Relaxed structures from a DFT study of the reaction AsH3(g) → AsH2* + H* (dissociative adsorption) at two neighbouring atoms of a step's edge (bare Si and bare Si) on otherwise H-covered Si(001)-2×1 with unrebonded SB steps

They can include metastable forms and reference structures, such as a clean host or a free molecule. Learned potentials proposed many of the starting structures, and made any amorphous part.

A slab (AsH101Si204, net moment 2 μB), relaxed in r2SCAN+rVV10 with the first 128 atoms held:
306
Lattice="15.3748 0 0 0 30.7495 0 0 0 25" pbc="T T F"
H 1.922 0.789 6
H 5.766 0.789 6
H 9.609 0.789 6
H 13.453 0.789 6
H 1.922 3.055 6
H 5.766 3.055 6
H 9.609 3.055 6
H 13.453 3.055 6
H 1.922 4.633 6
H 5.766 4.633 6
H 9.609 4.633 6
H 13.453 4.633 6
H 1.922 6.899 6
H 5.766 6.899 6
H 9.609 6.899 6
H 13.453 6.899 6
H 1.922 8.476 6
H 5.766 8.476 6
H 9.609 8.476 6
H 13.453 8.476 6
H 1.922 10.742 6
H 5.766 10.742 6
H 9.609 10.742 6
H 13.453 10.742 6
H 1.922 12.32 6
H 5.766 12.32 6
H 9.609 12.32 6
H 13.453 12.32 6
H 1.922 14.586 6
H 5.766 14.586 6
H 9.609 14.586 6
H 13.453 14.586 6
H 1.922 16.164 6
H 5.766 16.164 6
H 9.609 16.164 6
H 13.453 16.164 6
H 1.922 18.43 6
H 5.766 18.43 6
H 9.609 18.43 6
H 13.453 18.43 6
H 1.922 20.007 6
H 5.766 20.007 6
H 9.609 20.007 6
H 13.453 20.007 6
H 1.922 22.273 6
H 5.766 22.273 6
H 9.609 22.273 6
H 13.453 22.273 6
H 1.922 23.851 6
H 5.766 23.851 6
H 9.609 23.851 6
H 13.453 23.851 6
H 1.922 26.117 6
H 5.766 26.117 6
H 9.609 26.117 6
H 13.453 26.117 6
H 1.922 27.695 6
H 5.766 27.695 6
H 9.609 27.695 6
H 13.453 27.695 6
H 1.922 29.961 6
H 5.766 29.961 6
H 9.609 29.961 6
H 13.453 29.961 6
Si 1.922 1.922 6.968
Si 5.766 1.922 6.968
Si 9.609 1.922 6.968
Si 13.453 1.922 6.968
Si 1.922 5.766 6.968
Si 5.766 5.766 6.968
Si 9.609 5.766 6.968
Si 13.453 5.766 6.968
Si 1.922 9.609 6.968
Si 5.766 9.609 6.968
Si 9.609 9.609 6.968
Si 13.453 9.609 6.968
Si 1.922 13.453 6.968
Si 5.766 13.453 6.968
Si 9.609 13.453 6.968
Si 13.453 13.453 6.968
Si 1.922 17.297 6.968
Si 5.766 17.297 6.968
Si 9.609 17.297 6.968
Si 13.453 17.297 6.968
Si 1.922 21.14 6.968
Si 5.766 21.14 6.968
Si 9.609 21.14 6.968
Si 13.453 21.14 6.968
Si 1.922 24.984 6.968
Si 5.766 24.984 6.968
Si 9.609 24.984 6.968
Si 13.453 24.984 6.968
Si 1.922 28.828 6.968
Si 5.766 28.828 6.968
Si 9.609 28.828 6.968
Si 13.453 28.828 6.968
Si 0 1.922 8.327
Si 3.844 1.922 8.327
Si 7.687 1.922 8.327
Si 11.531 1.922 8.327
Si 0 5.766 8.327
Si 3.844 5.766 8.327
Si 7.687 5.766 8.327
Si 11.531 5.766 8.327
Si 0 9.609 8.327
Si 3.844 9.609 8.327
Si 7.687 9.609 8.327
Si 11.531 9.609 8.327
Si 0 13.453 8.327
Si 3.844 13.453 8.327
Si 7.687 13.453 8.327
Si 11.531 13.453 8.327
Si 0 17.297 8.327
Si 3.844 17.297 8.327
Si 7.687 17.297 8.327
Si 11.531 17.297 8.327
Si 0 21.14 8.327
Si 3.844 21.14 8.327
Si 7.687 21.14 8.327
Si 11.531 21.14 8.327
Si 0 24.984 8.327
Si 3.844 24.984 8.327
Si 7.687 24.984 8.327
Si 11.531 24.984 8.327
Si 0 28.828 8.327
Si 3.844 28.828 8.327
Si 7.687 28.828 8.327
Si 11.531 28.828 8.327
Si 0 0.002 9.624
Si 3.844 0.002 9.624
Si 7.687 0.002 9.624
Si 11.531 0.002 9.624
Si 0.001 7.685 9.623
Si 3.843 7.685 9.624
Si 7.689 7.686 9.625
Si 11.53 7.686 9.625
Si 0.001 3.844 9.745
Si 3.843 3.844 9.745
Si 7.688 3.844 9.745
Si 11.53 3.844 9.745
Si 3.86 11.514 9.714
Si 7.673 11.514 9.715
Si 11.547 11.514 9.715
Si 15.357 11.514 9.714
Si 3.862 15.372 9.685
Si 7.666 15.37 9.687
Si 11.554 15.37 9.687
Si 15.356 15.373 9.684
Si 3.878 19.218 9.682
Si 7.654 19.217 9.683
Si 11.565 19.217 9.683
Si 15.34 19.218 9.682
Si 3.864 23.065 9.686
Si 7.667 23.065 9.686
Si 11.551 23.065 9.686
Si 15.355 23.065 9.686
Si 3.861 26.923 9.714
Si 7.67 26.923 9.714
Si 11.548 26.923 9.714
Si 15.358 26.923 9.714
Si 1.922 0.021 10.932
Si 5.766 0.006 10.932
Si 9.609 0.02 10.932
Si 13.453 0.006 10.932
Si 1.922 7.667 10.932
Si 5.765 7.678 10.93
Si 9.609 7.668 10.936
Si 13.454 7.679 10.93
Si 1.922 15.328 10.994
Si 9.61 15.323 10.993
Si 1.922 19.218 10.953
Si 9.609 19.212 10.957
Si 1.922 23.109 10.994
Si 9.609 23.108 10.994
Si 1.921 11.444 11.052
Si 9.61 11.441 11.056
Si 5.766 11.516 11.138
Si 13.452 11.517 11.139
Si 5.764 15.387 11.099
Si 13.455 15.385 11.1
Si 5.766 19.217 11.126
Si 13.453 19.216 11.126
Si 5.765 23.051 11.1
Si 13.453 23.05 11.1
Si 5.765 26.918 11.14
Si 13.453 26.918 11.14
Si 1.922 26.993 11.052
Si 9.609 26.993 11.052
Si 1.922 3.843 11.153
Si 5.765 3.843 11.151
Si 9.609 3.843 11.154
Si 13.453 3.843 11.151
Si 1.921 13.384 12.334
Si 9.612 13.372 12.349
Si 1.922 17.286 12.268
Si 9.61 17.278 12.273
Si 1.922 21.15 12.268
Si 9.609 21.148 12.267
Si 1.922 25.054 12.334
Si 9.609 25.053 12.333
Si 1.922 1.831 12.416
Si 5.766 1.825 12.411
Si 9.609 1.83 12.416
Si 13.453 1.825 12.411
Si 1.922 5.856 12.416
Si 5.765 5.861 12.411
Si 9.609 5.855 12.418
Si 13.454 5.861 12.41
Si 1.922 9.488 12.399
Si 5.763 9.501 12.402
Si 9.61 9.489 12.406
Si 13.456 9.501 12.402
Si 1.922 28.949 12.399
Si 5.766 28.934 12.407
Si 9.609 28.949 12.399
Si 13.453 28.934 12.407
Si 5.762 13.475 12.497
Si 13.454 13.476 12.499
Si 5.767 17.293 12.525
Si 13.451 17.291 12.525
Si 5.766 21.142 12.522
Si 13.453 21.141 12.522
Si 5.765 24.955 12.496
Si 13.453 24.955 12.496
Si -0.001 1.21 13.629
Si 3.844 1.21 13.629
Si 7.687 1.21 13.629
Si 11.532 1.21 13.628
Si -0.001 6.477 13.628
Si 3.844 6.477 13.628
Si 7.685 6.476 13.628
Si 11.533 6.476 13.628
Si 0 8.888 13.623
Si 3.843 8.888 13.623
Si 7.681 8.889 13.621
Si 11.537 8.888 13.621
Si 0 29.548 13.624
Si 3.843 29.548 13.624
Si 7.688 29.548 13.624
Si 11.531 29.548 13.624
Si 7.755 13.529 13.742
Si 0.072 13.479 13.771
Si 3.77 13.479 13.77
Si 11.464 13.521 13.751
Si 0.111 17.297 13.762
Si 3.733 17.297 13.761
Si 7.798 17.3 13.766
Si 11.42 17.297 13.768
Si 0.111 21.139 13.761
Si 3.733 21.139 13.761
Si 7.799 21.143 13.76
Si 11.42 21.143 13.76
Si 0.071 24.957 13.768
Si 3.773 24.957 13.768
Si 7.759 24.959 13.767
Si 11.46 24.959 13.768
H 0.093 12.262 14.642
H 3.751 12.262 14.642
H 0.087 26.174 14.64
H 3.756 26.174 14.64
H 7.775 26.178 14.637
H 11.443 26.178 14.637
H 3.847 1.738 15.025
H 7.684 1.738 15.025
H 11.534 1.738 15.025
H 15.371 1.738 15.025
H 3.847 5.949 15.025
H 15.371 5.948 15.025
H 7.682 5.951 15.026
H 11.537 5.95 15.026
H 0.005 9.419 15.018
H 3.84 9.419 15.018
H 7.67 9.415 15.018
H 11.548 9.412 15.019
Si 0.716 15.387 14.997
Si 3.128 15.388 14.997
Si 8.407 15.39 15.008
Si 10.811 15.387 15.01
Si 0.718 19.218 14.979
Si 3.125 19.218 14.979
Si 8.407 19.224 14.98
Si 10.813 19.224 14.98
Si 0.716 23.049 14.996
Si 3.127 23.049 14.996
Si 8.404 23.052 14.996
Si 10.815 23.053 14.996
H 0.008 29.018 15.019
H 3.836 29.018 15.019
H 7.695 29.018 15.019
H 11.523 29.018 15.019
H 9.661 10.741 15.854
H 0.18 15.405 16.39
H 3.665 15.406 16.389
H 7.861 15.407 16.397
H 11.351 15.408 16.4
H 0.182 19.219 16.373
H 3.662 19.219 16.372
H 7.869 19.225 16.373
H 11.349 19.225 16.373
H 0.18 23.031 16.389
H 3.663 23.031 16.389
H 7.867 23.032 16.388
H 11.351 23.033 16.388
As 9.519 12.087 16.529
H 8.275 11.653 17.284
H 10.442 11.69 17.67
